Relaxed structures: R-3c LaCuO3(11-20) on Fm-3m Cu(110)

2 cells of LaCuO3(11-20) on 9 of Cu(110), with [2-201] along [1-1-4]; the film is strained by −0.2% and −2.1% in the plane and +1.2% along its normal. The learned potential PET-MAD placed the film on the substrate, for up to three pairs of terminations. DFT then relaxed up to 6 Å on each side of the interface, with the rest of the substrate held and the rest of the film rigid, and the same atoms of each slab alone.

The interface (110 Cu, 20 La and 60 O atoms), relaxed in r2SCAN+rVV10:
190
Lattice="2.5239 7.1388 0 -10.0957 3.5694 0 0 0 40.32" pbc="T T F"
Cu -3.782 1.783 7.31
Cu -1.258 1.783 7.31
Cu -8.83 5.352 7.31
Cu -6.306 5.352 7.31
Cu -3.782 5.352 7.31
Cu -1.258 5.352 7.31
Cu 1.266 5.352 7.31
Cu -6.306 8.921 7.31
Cu -3.782 8.921 7.31
Cu -10.092 3.568 8.445
Cu -7.568 3.568 8.445
Cu -5.044 3.568 8.445
Cu -2.52 3.568 8.445
Cu 0.004 3.568 8.445
Cu -7.568 7.137 8.445
Cu -5.044 7.137 8.445
Cu -2.52 7.137 8.445
Cu 0.004 7.137 8.445
Cu -3.781 1.785 9.743
Cu -1.257 1.785 9.743
Cu -8.829 5.354 9.743
Cu -6.305 5.354 9.743
Cu -3.781 5.354 9.743
Cu -1.257 5.354 9.743
Cu 1.267 5.354 9.743
Cu -6.305 8.924 9.743
Cu -3.781 8.924 9.743
Cu -10.094 3.569 10.978
Cu -7.57 3.569 10.978
Cu -5.046 3.569 10.978
Cu -2.523 3.569 10.978
Cu 0.001 3.569 10.978
Cu -7.57 7.139 10.978
Cu -5.046 7.139 10.978
Cu -2.523 7.139 10.978
Cu 0.001 7.139 10.978
Cu -3.786 1.785 12.216
Cu -1.262 1.785 12.216
Cu -8.834 5.354 12.216
Cu -6.31 5.354 12.216
Cu -3.786 5.354 12.216
Cu -1.262 5.354 12.216
Cu 1.262 5.354 12.216
Cu -6.31 8.924 12.216
Cu -3.786 8.923 12.216
Cu -0.013 0.012 13.502
Cu -7.579 3.564 13.477
Cu -5.043 3.568 13.466
Cu -2.52 3.565 13.5
Cu -0.007 3.565 13.489
Cu -7.577 7.135 13.476
Cu -5.044 7.136 13.465
Cu -2.522 7.134 13.499
Cu -0.008 7.148 13.47
Cu -3.791 1.79 14.724
Cu -8.844 5.344 14.723
Cu -6.311 5.344 14.704
Cu -3.77 5.349 14.719
Cu 1.256 5.353 14.701
Cu -6.33 8.93 14.717
Cu -3.787 8.924 14.716
Cu -1.276 1.794 14.798
Cu -1.265 5.337 14.767
Cu -5.054 7.132 15.938
Cu -0.009 7.138 15.939
Cu -0.006 3.541 16.005
Cu -7.6 3.567 15.985
Cu -5.041 3.567 15.96
Cu -7.589 7.11 15.978
Cu -0.028 0.054 16.067
Cu -2.506 3.565 16.078
Cu -2.507 7.13 16.056
Cu 1.299 5.364 17.145
Cu -3.786 1.821 17.221
Cu -6.328 5.296 17.17
Cu -3.802 5.35 17.22
Cu -6.318 8.935 17.192
Cu -3.813 8.89 17.185
Cu -8.85 5.339 17.298
Cu -1.285 5.364 17.322
Cu -1.238 1.894 17.483
Cu -5.035 7.068 18.339
Cu -0.057 7.155 18.301
Cu -5.077 3.502 18.407
Cu 0.2 3.708 18.441
Cu -7.507 7.105 18.418
Cu -7.665 3.557 18.48
Cu -2.669 3.735 18.647
Cu -2.554 7.215 18.551
Cu -7.584 10.519 18.631
O -1.466 1.111 19.417
O -0.833 4.835 19.544
O -6.355 3.021 19.74
O -6.185 6.919 19.831
O -7.507 9.446 20.335
O -2.331 7.473 20.431
O -3.348 3.803 20.487
Cu -4.155 2.094 20.717
Cu -2.846 5.641 20.722
Cu -9.157 3.917 20.849
Cu -7.865 7.542 20.864
O -8.525 5.675 21.125
La -0.933 2.914 21.216
La -6.115 4.879 21.236
La 0.249 6.543 21.229
La -4.713 8.393 21.264
O -2.868 1.572 22.215
O 0.905 4.459 22.187
O -4.179 6.153 22.157
O -7.934 3.289 22.322
O -0.365 0.647 22.416
O -5.319 2.524 22.435
O -1.657 5.335 22.437
O -6.663 7.275 22.536
O -0.99 3.013 23.577
O -6.104 4.849 23.602
Cu -1.629 1.232 23.75
Cu -6.641 3.029 23.773
La -3.503 3.901 23.765
Cu -0.355 4.783 23.75
La -8.552 5.701 23.791
Cu -5.378 6.588 23.77
La -2.222 7.472 23.83
La -7.292 9.289 23.838
O 0.27 6.573 23.915
O -4.639 8.33 23.926
O -2.919 1.851 25.02
O -7.957 3.613 25.048
O 0.948 4.171 25.012
O -4.087 5.923 24.993
O -0.371 0.969 25.221
O -5.397 2.79 25.221
O -1.59 5.071 25.25
O -6.604 6.884 25.273
O -2.244 7.483 26.234
O -7.292 9.268 26.234
Cu -4.138 2.129 26.529
La -0.983 3.023 26.539
Cu -9.185 3.914 26.529
La -6.031 4.807 26.539
Cu -2.875 5.698 26.529
La 0.279 6.591 26.519
Cu -7.923 7.483 26.529
La -4.769 8.376 26.519
O -3.505 3.914 26.823
O -8.553 5.698 26.823
O -2.862 1.473 27.827
O -7.91 3.257 27.827
O 0.9 4.572 27.828
O -4.148 6.357 27.828
O -0.329 0.574 28.044
O -5.376 2.359 28.044
O -1.632 5.469 28.041
O -6.679 7.254 28.041
O -0.979 3.02 29.017
O -6.027 4.805 29.017
Cu -1.6 1.23 29.288
Cu -6.648 3.015 29.288
La -3.507 3.911 29.293
Cu -0.364 4.81 29.288
La -8.555 5.695 29.293
Cu -5.411 6.595 29.288
La -2.246 7.482 29.355
La -7.294 9.266 29.355
O 0.282 6.591 29.577
O -4.766 8.376 29.577
O -2.904 1.865 30.428
O -7.951 3.65 30.428
O 0.942 4.18 30.43
O -4.106 5.965 30.43
O -0.335 0.957 30.967
O -5.383 2.742 30.967
O -1.629 5.083 30.96
O -6.677 6.867 30.96
O -2.236 7.479 31.883
O -7.284 9.264 31.883
La 0.276 6.584 32.025
La -4.771 8.369 32.025
Cu -4.001 2.11 32.111
La -0.987 3.017 32.142
Cu -9.049 3.895 32.111
La -6.035 4.802 32.142
Cu -3.01 5.709 32.107
Cu -8.058 7.494 32.107
O -3.491 3.907 32.438
O -8.539 5.692 32.438
O -2.53 1.487 33.092
O -7.578 3.271 33.092
O 0.568 4.544 33.087
O -4.48 6.329 33.087

The strained slab of R-3c LaCuO3(11-20) alone (20 Cu, 20 La and 60 O atoms), relaxed in r2SCAN+rVV10:
100
Lattice="2.5239 7.1388 0 -10.0957 3.5694 0 0 0 26.88" pbc="T T F"
O -0.676 0.969 6.872
O -5.723 2.753 6.872
O -1.306 5.067 6.869
O -6.353 6.851 6.87
O -2.244 7.479 7.53
O -7.292 9.264 7.522
Cu -2.752 5.68 7.85
La 0.271 6.591 7.802
Cu -7.799 7.466 7.85
La -4.776 8.375 7.803
Cu -4.275 2.143 7.851
Cu -9.323 3.927 7.851
La -0.988 3.02 7.952
La -6.036 4.804 7.953
O -3.518 3.914 8.086
O -8.565 5.698 8.086
O -2.885 1.521 8.995
O -7.934 3.303 8.995
O 0.911 4.525 8.991
O -4.138 6.308 8.992
O -0.311 0.632 9.549
O -5.359 2.418 9.549
O -1.668 5.401 9.547
O -6.716 7.186 9.548
O -0.986 3.018 10.417
O -6.035 4.803 10.417
La -3.513 3.911 10.604
La -8.561 5.695 10.604
Cu -1.634 1.238 10.683
Cu -6.682 3.023 10.683
Cu -0.344 4.8 10.682
Cu -5.392 6.584 10.682
La -2.251 7.48 10.663
La -7.299 9.264 10.664
O 0.269 6.589 10.93
O -4.778 8.373 10.93
O -2.936 1.892 11.9
O -7.984 3.676 11.9
O 0.957 4.147 11.9
O -4.091 5.932 11.9
O -0.422 0.985 12.214
O -5.47 2.77 12.214
O -1.56 5.053 12.213
O -6.607 6.837 12.213
O -2.251 7.481 13.13
O -7.299 9.265 13.13
Cu -4.145 2.126 13.425
La -0.991 3.02 13.435
Cu -9.193 3.911 13.425
La -6.039 4.805 13.435
Cu -2.883 5.696 13.425
La 0.271 6.589 13.415
Cu -7.931 7.48 13.425
La -4.777 8.373 13.415
O -3.512 3.911 13.719
O -8.56 5.696 13.719
O -2.87 1.47 14.723
O -7.917 3.255 14.723
O 0.892 4.569 14.725
O -4.155 6.354 14.725
O -0.336 0.572 14.94
O -5.384 2.356 14.94
O -1.639 5.466 14.937
O -6.687 7.251 14.937
O -0.986 3.018 15.914
O -6.034 4.802 15.914
Cu -1.608 1.227 16.184
Cu -6.656 3.012 16.184
La -3.515 3.908 16.19
Cu -0.371 4.807 16.185
La -8.563 5.693 16.19
Cu -5.419 6.592 16.185
La -2.254 7.479 16.251
La -7.302 9.264 16.251
O 0.275 6.589 16.474
O -4.773 8.373 16.474
O -2.911 1.863 17.324
O -7.959 3.648 17.324
O 0.935 4.178 17.326
O -4.113 5.962 17.326
O -0.342 0.954 17.863
O -5.39 2.739 17.863
O -1.637 5.08 17.856
O -6.684 6.865 17.856
O -2.244 7.476 18.779
O -7.291 9.261 18.779
La 0.269 6.582 18.921
La -4.779 8.367 18.921
Cu -4.008 2.107 19.007
La -0.994 3.015 19.038
Cu -9.056 3.892 19.007
La -6.042 4.8 19.038
Cu -3.017 5.706 19.003
Cu -8.065 7.491 19.003
O -3.498 3.904 19.335
O -8.546 5.689 19.335
O -2.538 1.484 19.988
O -7.585 3.269 19.988
O 0.56 4.542 19.984
O -4.488 6.326 19.984

The interface (110 Cu, 20 La and 60 O atoms), relaxed in r2SCAN+rVV10:
190
Lattice="2.5239 7.1388 0 -10.0957 3.5694 0 0 0 40.32" pbc="T T F"
Cu -3.782 1.783 7.312
Cu -1.258 1.783 7.312
Cu -8.83 5.352 7.312
Cu -6.306 5.352 7.312
Cu -3.782 5.352 7.312
Cu -1.258 5.352 7.312
Cu 1.266 5.352 7.312
Cu -6.306 8.921 7.312
Cu -3.782 8.921 7.312
Cu -10.092 3.568 8.447
Cu -7.568 3.568 8.447
Cu -5.044 3.568 8.447
Cu -2.52 3.568 8.447
Cu 0.004 3.568 8.447
Cu -7.568 7.137 8.447
Cu -5.044 7.137 8.447
Cu -2.52 7.137 8.447
Cu 0.004 7.137 8.447
Cu -3.781 1.785 9.744
Cu -1.257 1.785 9.744
Cu -8.829 5.354 9.744
Cu -6.305 5.354 9.744
Cu -3.781 5.354 9.744
Cu -1.257 5.354 9.744
Cu 1.267 5.354 9.744
Cu -6.305 8.924 9.744
Cu -3.781 8.924 9.744
Cu -10.094 3.569 10.979
Cu -7.57 3.569 10.979
Cu -5.046 3.569 10.979
Cu -2.523 3.569 10.979
Cu 0.001 3.569 10.979
Cu -7.57 7.139 10.979
Cu -5.046 7.139 10.979
Cu -2.523 7.139 10.979
Cu 0.001 7.139 10.979
Cu -3.786 1.785 12.218
Cu -1.262 1.785 12.218
Cu -8.834 5.354 12.218
Cu -6.31 5.354 12.218
Cu -3.786 5.354 12.218
Cu -1.262 5.354 12.218
Cu 1.262 5.354 12.218
Cu -6.31 8.924 12.218
Cu -3.786 8.923 12.218
Cu -7.576 3.564 13.487
Cu -5.051 3.568 13.478
Cu -2.52 3.566 13.466
Cu 0 3.568 13.495
Cu -7.576 7.148 13.48
Cu -5.056 7.149 13.503
Cu -2.529 7.137 13.478
Cu 0.008 7.137 13.468
Cu -7.566 10.697 13.504
Cu -3.781 1.775 14.706
Cu -1.241 1.775 14.722
Cu -8.831 5.343 14.746
Cu -6.316 5.355 14.706
Cu -3.804 5.366 14.723
Cu -1.266 5.362 14.708
Cu 1.262 5.35 14.73
Cu -3.79 8.918 14.726
Cu -6.317 8.921 14.798
Cu -2.526 3.566 15.933
Cu -7.585 3.536 15.994
Cu -5.056 3.543 15.985
Cu 0.007 3.57 16.034
Cu -7.564 7.142 15.983
Cu 0.021 7.129 15.961
Cu -2.545 7.151 15.989
Cu -5.058 7.199 16.069
Cu -7.556 10.677 16.074
Cu -6.234 5.363 17.136
Cu -3.793 1.749 17.171
Cu -1.279 1.786 17.23
Cu -1.278 5.331 17.168
Cu 1.289 5.336 17.244
Cu -8.904 5.363 17.236
Cu -3.776 5.381 17.203
Cu -3.81 8.942 17.306
Cu -6.297 8.975 17.518
Cu -2.501 3.535 18.331
Cu -4.999 3.546 18.445
Cu -7.459 3.772 18.396
Cu -7.63 6.985 18.414
Cu -0.025 7.058 18.384
Cu -0.03 3.662 18.546
Cu -2.583 7.172 18.474
Cu -0.137 0.102 18.586
Cu -5.003 6.989 18.646
O -6.458 8.284 19.397
O -7.985 5.208 19.536
O -3.61 3.477 19.842
O -1.272 6.742 19.763
O 0.314 4.068 20.388
O -4.788 6.011 20.371
O -0.493 0.335 20.46
Cu -0.115 2.207 20.708
Cu 1.09 5.812 20.703
Cu -5.155 4.118 20.906
Cu -3.938 7.633 20.859
O -5.827 2.247 21.14
La -3.436 1.435 21.247
La -8.303 3.091 21.221
La -2.011 4.943 21.267
La -7.107 6.718 21.29
O -1.475 2.676 22.13
O -6.459 4.587 22.209
O -7.739 8.877 22.282
O -9.028 5.502 22.445
O -0.09 6.254 22.39
O -2.719 6.981 22.363
O -5.216 7.973 22.415
O -3.935 3.85 22.555
O -3.432 1.434 23.614
O -8.402 3.186 23.574
La -0.808 0.482 23.768
La -5.854 2.281 23.816
Cu -2.676 3.159 23.782
Cu -7.751 4.941 23.77
Cu -1.414 6.74 23.777
Cu -6.492 8.534 23.771
La 0.488 4.059 23.853
O -1.907 4.888 23.933
La -4.575 5.864 23.865
O -7.095 6.716 23.946
O -1.421 2.487 25.024
O -6.486 4.309 25.053
O -2.721 7.312 25.087
O -7.779 9.136 25.064
O -9.023 5.245 25.239
O -0.153 6.521 25.201
O -5.221 8.279 25.21
O -3.938 3.487 25.259
O 0.458 4.067 26.252
O -4.59 5.851 26.252
Cu -0.174 2.282 26.547
Cu -5.222 4.066 26.547
La -2.068 4.959 26.537
Cu 1.088 5.851 26.547
La -7.115 6.744 26.537
Cu -3.96 7.636 26.547
La -3.329 1.39 26.557
La -8.377 3.175 26.557
O -0.803 0.497 26.841
O -5.851 2.281 26.841
O -1.446 2.94 27.846
O -6.494 4.725 27.846
O -2.684 6.979 27.845
O -7.732 8.764 27.845
O -3.94 3.818 27.92
O -8.987 5.603 27.92
O -0.169 6.047 28.039
O -5.217 7.832 28.039
O -3.251 1.349 29.023
O -8.299 3.134 29.023
La -0.847 0.492 29.321
La -5.895 2.277 29.321
Cu -2.694 3.16 29.271
Cu -7.742 4.944 29.271
Cu -1.421 6.717 29.291
Cu -6.468 8.501 29.291
La 0.449 4.047 29.354
La -4.599 5.832 29.354
O -2.086 4.947 29.572
O -7.134 6.731 29.572
O -2.713 7.365 30.447
O -7.761 9.15 30.447
O -4.049 3.429 30.497
O -9.097 5.213 30.497
O -1.469 2.58 30.825
O -6.517 4.365 30.825
O -0.168 6.434 30.894
O -5.216 8.218 30.894
O 0.376 4.081 31.886
O -4.672 5.866 31.886
La -2.147 4.973 32.031
La -7.195 6.758 32.031
La -3.431 1.415 32.076
Cu -0.112 2.217 32.101
La -8.479 3.199 32.076
Cu -5.16 4.002 32.101
Cu 1.156 5.842 32.106
Cu -3.891 7.627 32.106
O -0.988 0.55 32.361
O -6.036 2.335 32.361
O -3.628 3.54 33.093
O -8.676 5.325 33.093
O -2.396 7.023 33.069
O -7.444 8.807 33.069

The strained slab of R-3c LaCuO3(11-20) alone (20 Cu, 20 La and 60 O atoms), relaxed in r2SCAN+rVV10:
100
Lattice="2.5239 7.1388 0 -10.0957 3.5694 0 0 0 26.88" pbc="T T F"
O -3.636 3.42 6.862
O -8.683 5.204 6.863
O -0.484 6.471 6.882
O -5.531 8.255 6.881
O 0.477 4.051 7.476
O -4.571 5.835 7.49
Cu -0.039 2.261 7.832
Cu -5.089 4.044 7.833
La -2.072 4.946 7.794
La -7.118 6.728 7.794
Cu 0.954 5.851 7.866
Cu -4.093 7.638 7.867
La -3.324 1.387 7.952
La -8.374 3.17 7.952
O -0.795 0.49 8.091
O -5.843 2.275 8.09
O -1.412 2.894 8.973
O -6.463 4.674 8.975
O -2.704 7.004 9.004
O -7.754 8.784 9.002
O -3.988 3.781 9.547
O -9.036 5.567 9.547
O -0.124 6.136 9.549
O -5.172 7.922 9.548
O -3.332 1.4 10.409
O -8.383 3.184 10.409
La -0.804 0.499 10.611
La -5.852 2.283 10.61
Cu -2.687 3.169 10.688
La 0.459 4.056 10.678
Cu -7.736 4.953 10.687
La -4.589 5.841 10.675
Cu -1.447 6.744 10.69
Cu -6.496 8.528 10.69
O -2.061 4.942 10.945
O -7.106 6.726 10.945
O -1.409 2.504 11.917
O -6.458 4.287 11.916
O -2.747 7.398 11.916
O -7.796 9.182 11.917
O -3.944 3.433 12.197
O -8.992 5.218 12.197
O -0.227 6.5 12.206
O -5.275 8.286 12.206
O 0.457 4.064 13.141
O -4.59 5.849 13.141
La -3.33 1.388 13.446
Cu -0.174 2.279 13.436
La -8.378 3.173 13.446
Cu -5.222 4.064 13.436
La -2.068 4.957 13.426
Cu 1.087 5.849 13.436
La -7.116 6.742 13.426
Cu -3.96 7.633 13.436
O -0.804 0.495 13.73
O -5.852 2.279 13.73
O -1.447 2.938 14.736
O -6.495 4.723 14.736
O -2.685 6.977 14.734
O -7.733 8.762 14.734
O -3.94 3.816 14.81
O -8.988 5.6 14.81
O -0.169 6.045 14.928
O -5.217 7.83 14.928
O -3.251 1.347 15.912
O -8.299 3.132 15.912
La -0.848 0.49 16.21
La -5.896 2.275 16.21
Cu -2.694 3.158 16.161
La 0.448 4.045 16.243
Cu -7.742 4.942 16.161
La -4.6 5.83 16.243
Cu -1.421 6.715 16.18
Cu -6.469 8.499 16.18
O -2.086 4.944 16.462
O -7.134 6.729 16.462
O -2.714 7.363 17.337
O -7.761 9.147 17.337
O -4.049 3.427 17.386
O -9.097 5.211 17.386
O -1.469 2.578 17.714
O -6.517 4.362 17.714
O -0.169 6.431 17.784
O -5.216 8.216 17.784
O 0.375 4.079 18.776
O -4.673 5.864 18.776
La -2.147 4.971 18.92
La -7.195 6.756 18.92
La -3.431 1.412 18.965
Cu -0.112 2.215 18.99
La -8.479 3.197 18.965
Cu -5.16 4 18.99
Cu 1.156 5.84 18.996
Cu -3.892 7.625 18.996
O -0.989 0.548 19.25
O -6.036 2.333 19.25
O -3.628 3.538 19.983
O -8.676 5.323 19.983
O -2.396 7.02 19.959
O -7.444 8.805 19.959
